Relaxed point defects in CdSrCaF6 (P4/nmm)

Each is one defect in a periodic cell, named by the atoms that it adds and removes. Nearby atoms may have rearranged, and its site needn't be the most stable one. Unless it was free, the lattice is the bulk crystal's, which may come from another functional.

Al in place of one Ca atom (AlCa9Cd10F60Sr10, charge +1), loosely relaxed in r2SCAN:
90
Lattice="-3.9087 -7.8174 0 -7.8174 3.9087 0 3.9087 0 -16.6892" pbc="T T T"
F -2.936 -4.862 -16.682
F 0.977 -4.86 -16.673
F -4.902 -2.915 -16.682
F 0.971 -0.954 -16.68
F -4.887 0.995 -16.681
F -0.992 0.99 -16.669
F -2.931 2.956 -16.659
Cd -6.874 -2.889 -15.386
Cd -2.962 -2.896 -15.392
Cd 0.963 -2.889 -15.379
Cd -2.953 1.014 -15.362
Cd 0.945 1.016 -15.377
F -0.997 -6.784 -14.101
F -1.036 -2.863 -14.057
F -3.049 -4.814 -14.021
F -4.962 -2.854 -13.98
F -6.88 -0.884 -13.981
F -2.992 -0.933 -14.017
F 0.952 -0.917 -14.016
F -4.919 1.042 -13.995
F -1.039 1.062 -13.979
F -2.989 2.988 -13.965
Sr -1.081 -4.844 -12.615
Sr -4.923 -0.911 -12.554
Sr -1.01 -0.927 -12.577
Sr -4.986 -4.773 -12.512
Sr -4.936 3.027 -12.531
F -1.472 -6.755 -11.314
F -3.088 -4.715 -11.054
F -0.909 -2.975 -11.034
F -7.025 -1.397 -10.96
F -2.918 -1.024 -11.035
F 0.876 -1.008 -11.023
F -4.845 1.031 -11.016
F -1.156 1.098 -11.035
F -6.892 -4.135 -10.72
F -4.97 -2.633 -10.723
Ca -3.031 -6.825 -9.774
Ca -2.833 -2.955 -9.699
Al -6.589 -2.66 -9.699
Ca -6.797 1.056 -9.681
Ca -2.958 0.825 -9.584
F -8.143 -2.9 -8.78
F -6.56 -1.082 -8.636
F -2.877 -4.938 -8.366
F -5.354 -3.171 -8.447
F 1.141 -0.889 -8.353
F -0.941 0.81 -8.359
F -0.855 -2.973 -8.342
F -2.976 -1.15 -8.307
F -4.936 0.88 -8.314
F -6.82 -5.283 -8.181
Ca -4.905 -5.003 -6.98
Ca -0.931 -4.919 -7.03
Ca -4.788 2.832 -6.987
Ca -4.847 -1.018 -6.945
Ca -0.906 -1.032 -6.945
F -8.758 -2.972 -5.827
F -2.876 -4.936 -5.694
F -4.834 -2.989 -5.732
F -0.933 -3.003 -5.669
F -6.818 -1.014 -5.749
F -6.779 2.874 -5.654
F -6.8 -4.922 -5.578
F -2.878 -1.021 -5.648
F -4.841 0.909 -5.63
F -0.933 0.914 -5.647
Sr -2.879 -6.877 -4.157
Sr -6.81 -2.958 -4.164
Sr -2.898 -2.978 -4.15
Sr -6.805 0.943 -4.129
Sr -2.893 0.935 -4.109
F -4.833 -6.866 -2.686
F -6.821 -4.903 -2.654
F -2.898 -4.919 -2.664
F -4.864 -2.957 -2.702
F -0.947 -2.952 -2.664
F -8.756 -2.947 -2.687
F -6.815 -1.011 -2.678
F -2.907 -1.024 -2.653
F -6.803 2.905 -2.656
F -4.859 0.949 -2.646
Cd -8.783 -4.887 -1.312
Cd -4.875 -4.886 -1.332
Cd -8.786 -0.975 -1.317
Cd -4.876 -0.986 -1.317
Cd -0.963 -0.977 -1.316
F -4.902 -6.822 -0.042
F -4.89 -2.922 -0.023
F -6.846 -0.958 -0.002

Al in place of one Ca atom (AlCa9Cd10F60Sr10, charge +1), relaxed in HSE06:
90
Lattice="-3.9087 -7.8174 0 -7.8174 3.9087 0 3.9087 0 -16.6892" pbc="T T T"
F -2.942 -4.86 -16.68
F 0.977 -4.858 -16.671
F -4.903 -2.91 -16.682
F 0.967 -0.953 -16.677
F -4.889 0.999 -16.678
F -0.996 0.994 -16.666
F -2.933 2.961 -16.654
Cd -6.876 -2.883 -15.38
Cd -2.964 -2.894 -15.391
Cd 0.957 -2.885 -15.375
Cd -2.958 1.021 -15.358
Cd 0.938 1.019 -15.38
F -1.008 -6.776 -14.115
F -1.045 -2.859 -14.059
F -3.049 -4.81 -14.018
F -4.968 -2.849 -13.97
F -6.883 -0.872 -13.973
F -2.998 -0.925 -14.019
F 0.939 -0.907 -14.013
F -4.927 1.05 -13.993
F -1.049 1.064 -13.976
F -2.999 2.997 -13.948
Sr -1.078 -4.844 -12.613
Sr -4.919 -0.903 -12.555
Sr -1.02 -0.93 -12.579
Sr -4.989 -4.773 -12.518
Sr -4.95 3.033 -12.535
F -1.49 -6.756 -11.32
F -3.091 -4.702 -11.067
F -0.901 -2.98 -11.043
F -7.019 -1.393 -10.973
F -2.908 -1.025 -11.043
F 0.861 -1.008 -11.029
F -4.841 1.04 -11.025
F -1.158 1.102 -11.042
F -6.888 -4.13 -10.727
F -4.962 -2.631 -10.743
Ca -3.033 -6.824 -9.78
Ca -2.824 -2.955 -9.71
Al -6.584 -2.653 -9.704
Ca -6.791 1.063 -9.677
Ca -2.955 0.823 -9.583
F -8.142 -2.886 -8.786
F -6.548 -1.072 -8.633
F -5.348 -3.174 -8.451
F -2.869 -4.943 -8.371
F 1.154 -0.888 -8.354
F -0.937 0.799 -8.357
F -0.843 -2.971 -8.339
F -2.972 -1.156 -8.31
F -4.931 0.876 -8.312
F -6.828 -5.302 -8.173
Ca -4.911 -5.007 -6.982
Ca -0.939 -4.918 -7.019
Ca -4.788 2.822 -6.98
Ca -4.844 -1.019 -6.939
Ca -0.9 -1.033 -6.937
F -8.76 -2.977 -5.832
F -6.82 -1.017 -5.753
F -2.879 -4.943 -5.682
F -4.833 -2.99 -5.733
F -0.932 -3.005 -5.656
F -6.799 -4.935 -5.567
F -2.874 -1.025 -5.635
F -4.837 0.898 -5.617
F -0.936 0.91 -5.64
F -6.78 2.864 -5.639
Sr -2.879 -6.881 -4.159
Sr -6.807 -2.965 -4.17
Sr -2.898 -2.983 -4.149
Sr -6.803 0.939 -4.123
Sr -2.89 0.928 -4.098
F -4.829 -6.871 -2.688
F -6.815 -4.907 -2.651
F -2.892 -4.924 -2.666
F -8.751 -2.951 -2.7
F -4.862 -2.964 -2.711
F -0.943 -2.957 -2.664
F -6.809 -1.019 -2.688
F -6.797 2.901 -2.653
F -2.901 -1.03 -2.649
F -4.855 0.944 -2.64
Cd -8.783 -4.887 -1.316
Cd -4.873 -4.887 -1.335
Cd -8.784 -0.975 -1.323
Cd -4.876 -0.99 -1.321
Cd -0.962 -0.977 -1.317
F -4.902 -6.818 -0.044
F -4.893 -2.92 -0.027
F -6.849 -0.956 -0.004

Al in place of one Ca atom (AlCa9Cd10F60Sr10, atomic moments summing to 0.5 μB), relaxed in HSE06:
90
Lattice="-3.9087 -7.8174 0 -7.8174 3.9087 0 3.9087 0 -16.6892" pbc="T T T"
F -2.945 -4.859 -16.684
F 0.964 -4.855 -16.678
F -4.911 -2.911 -16.684
F 0.96 -0.952 -16.686
F -4.896 0.993 -16.674
F -1.009 0.998 -16.665
F -2.947 2.959 -16.656
Cd -6.882 -2.882 -15.396
Cd -2.966 -2.893 -15.407
Cd 0.949 -2.887 -15.391
Cd -2.963 1.02 -15.367
Cd 0.937 1.018 -15.402
F -1.017 -6.775 -14.081
F -3.05 -4.791 -13.977
F -1.036 -2.857 -14.019
F -3 -0.917 -13.986
F 0.935 -0.897 -13.978
F -4.938 1.057 -13.959
F -4.976 -2.843 -13.931
F -6.886 -0.879 -13.934
F -1.05 1.069 -13.946
F -3.004 2.995 -13.91
Sr -1.08 -4.847 -12.613
Sr -4.917 -0.891 -12.562
Sr -1.026 -0.921 -12.588
Sr -4.99 -4.777 -12.529
Sr -4.953 3.038 -12.543
F -1.465 -6.756 -11.281
F -3.098 -4.709 -11.045
F -0.902 -2.984 -11.023
F -7.021 -1.388 -10.951
F -2.9 -1.018 -11.02
F 0.852 -1 -11.014
F -4.84 1.049 -11.004
F -1.157 1.111 -11.02
F -6.869 -4.126 -10.688
F -4.952 -2.604 -10.714
Ca -3.043 -6.818 -9.784
Ca -2.817 -2.95 -9.712
Al -6.572 -2.644 -9.693
Ca -6.787 1.066 -9.682
Ca -2.954 0.831 -9.588
F -8.12 -2.86 -8.756
F -6.512 -1.06 -8.634
F -2.868 -4.942 -8.373
F -5.347 -3.18 -8.437
F 1.168 -0.882 -8.362
F -0.936 0.794 -8.357
F -0.836 -2.971 -8.342
F -2.971 -1.155 -8.312
F -4.924 0.884 -8.313
F -6.82 -5.308 -8.163
Ca -4.907 -5.011 -6.972
Ca -0.939 -4.926 -7.018
Ca -4.785 2.816 -6.973
Ca -4.837 -1.02 -6.935
Ca -0.9 -1.037 -6.935
F -8.763 -2.986 -5.852
F -4.827 -2.996 -5.754
F -6.818 -1.027 -5.779
F -2.878 -4.951 -5.705
F -0.933 -3.013 -5.682
F -2.868 -1.031 -5.657
F -0.935 0.902 -5.661
F -6.78 2.855 -5.666
F -6.795 -4.937 -5.58
F -4.835 0.894 -5.636
Sr -2.881 -6.889 -4.156
Sr -6.806 -2.971 -4.165
Sr -2.896 -2.993 -4.147
Sr -6.804 0.93 -4.125
Sr -2.89 0.922 -4.096
F -4.829 -6.885 -2.724
F -6.816 -4.917 -2.688
F -2.895 -4.935 -2.708
F -8.752 -2.962 -2.742
F -4.861 -2.975 -2.747
F -0.943 -2.969 -2.707
F -6.809 -1.026 -2.728
F -2.902 -1.042 -2.691
F -4.856 0.931 -2.682
F -6.796 2.889 -2.696
Cd -8.789 -4.887 -1.304
Cd -4.88 -4.888 -1.324
Cd -8.793 -0.977 -1.311
Cd -4.883 -0.988 -1.312
Cd -0.968 -0.983 -1.306
F -4.914 -6.821 -0.046
F -4.904 -2.921 -0.026
F -6.85 -0.946 -0.008
